Relaxed surfaces of Lu2AgZn (Fm-3m)

Miller indices refer to the conventional cell with roughly a = 7.0 Å. A slab's termination, or an adsorbate's site, needn't be the most stable one. Unless it was free, the lattice is the bulk crystal's, which may come from another functional.

A (110) slab (6 Ag, 12 Lu and 6 Zn atoms), relaxed in r2SCAN:
24
Lattice="4.9553 0 0 0 7.0078 0 0 0 27.6282" pbc="T T F"
Lu 2.478 1.761 7.596
Lu 2.478 5.247 7.596
Zn 0 3.504 7.697
Ag 0 0 7.806
Zn 2.478 0 10.001
Ag 2.478 3.504 10.016
Lu 0 1.757 10.116
Lu 0 5.251 10.116
Ag 0 0 12.644
Lu 2.478 1.748 12.558
Zn 0 3.504 12.632
Lu 2.478 5.26 12.558
Zn 2.478 0 14.996
Ag 2.478 3.504 14.984
Lu 0 1.756 15.07
Lu 0 5.251 15.07
Lu 2.478 1.747 17.512
Lu 2.478 5.261 17.512
Ag 0 0 17.613
Zn 0 3.504 17.628
Ag 2.478 3.504 19.822
Zn 2.478 0 19.932
Lu 0 1.743 20.032
Lu 0 5.265 20.032

A (331) slab (14 Ag, 28 Lu and 14 Zn atoms), relaxed in r2SCAN:
56
Lattice="9.9105 0 0 2.4776 10.7998 0 0 0 26.4939" pbc="T T F"
Ag 2.477 10.561 7.905
Lu 5.073 9.117 8.168
Lu 9.788 9.117 8.167
Zn 2.475 7.535 8.415
Zn 7.429 7.382 8.533
Lu 4.912 5.727 8.786
Lu 9.949 5.737 8.802
Ag 2.487 3.972 9.394
Ag 7.42 4.087 9.38
Lu 4.982 2.222 9.556
Lu 9.88 2.283 9.561
Zn 2.481 0.639 9.961
Zn 7.425 0.577 10.017
Lu 2.49 9.674 10.51
Lu 7.419 9.712 10.477
Ag 4.955 7.909 10.867
Ag 9.913 7.949 10.862
Lu 2.474 6.245 11.227
Lu 7.438 6.257 11.279
Zn 4.95 4.535 11.527
Zn 9.916 4.531 11.564
Lu 2.483 2.816 12.035
Lu 7.426 2.838 12.031
Ag 4.963 1.173 12.44
Ag 9.902 1.189 12.381
Lu 9.909 10.245 12.86
Lu 4.958 10.251 12.854
Zn 7.429 8.545 13.235
Zn 2.481 8.508 13.259
Lu 4.953 6.802 13.64
Lu 9.913 6.807 13.634
Ag 2.47 5.08 14.054
Ag 7.441 5.063 14.113
Lu 4.95 3.436 14.459
Lu 9.917 3.414 14.463
Zn 7.428 1.721 14.93
Zn 2.483 1.718 14.967
Lu 12.383 10.795 15.215
Lu 4.959 0.008 15.267
Ag 4.955 9.144 15.627
Ag 9.908 9.104 15.632
Lu 2.492 7.341 16.016
Lu 7.42 7.378 15.983
Zn 4.952 5.613 16.533
Zn 9.918 5.675 16.477
Lu 2.451 4.03 16.938
Lu 7.464 3.97 16.933
Ag 9.923 2.166 17.114
Ag 4.945 2.28 17.1
Lu 2.521 0.526 17.708
Lu 7.394 0.516 17.692
Zn 2.482 9.671 17.961
Zn 7.435 9.518 18.079
Lu 4.838 7.936 18.326
Lu 10.033 7.935 18.327
Ag 7.433 6.491 18.589

A (111) slab (8 Ag, 16 Lu and 8 Zn atoms), relaxed in r2SCAN:
32
Lattice="4.9553 0 0 0 8.5828 0 0 0 31.4239" pbc="T T F"
Ag 0 0.053 7.966
Lu 0 2.952 8.724
Lu 2.478 7.036 8.651
Zn 2.478 1.391 9.392
Zn 0 5.736 9.644
Lu 2.478 4.237 10.638
Lu 0 0.034 10.693
Ag 2.478 7.118 11.606
Ag 0 2.888 11.748
Lu 2.478 1.411 12.667
Lu 0 5.734 12.704
Zn 2.478 4.257 13.646
Zn 0 0.024 13.74
Lu 0 2.87 14.721
Lu 2.478 7.137 14.675
Ag 2.478 1.397 15.665
Ag 0 5.756 15.759
Lu 0 0.015 16.749
Lu 2.478 4.282 16.703
Zn 2.478 7.128 17.684
Zn 0 2.895 17.778
Lu 2.478 1.419 18.719
Lu 0 5.741 18.757
Ag 2.478 4.264 19.676
Ag 0 0.034 19.817
Lu 2.478 7.119 20.731
Lu 0 2.915 20.786
Zn 2.478 1.416 21.78
Zn 0 5.761 22.032
Lu 2.478 4.2 22.7
Lu 0 0.116 22.773
Ag 2.478 7.099 23.457

A (100) slab (4 Ag, 8 Lu and 4 Zn atoms), relaxed in r2SCAN with the first 8 atoms held:
16
Lattice="4.9553 0 0 0 4.9553 0 0 0 27.5037" pbc="T T F"
Lu 2.478 0 11.124
Lu 0 2.478 11.124
Ag 0 0 12.876
Zn 2.478 2.478 12.876
Lu 2.478 0 14.628
Lu 0 2.478 14.628
Zn 0 0 16.38
Ag 2.478 2.478 16.38
Lu 2.478 0 7.707
Lu 0 2.478 7.707
Zn 0 0 9.278
Ag 2.478 2.478 9.309
Lu 2.478 0 18.18
Lu 0 2.478 18.18
Ag 0 0 19.804
Zn 2.478 2.478 19.848
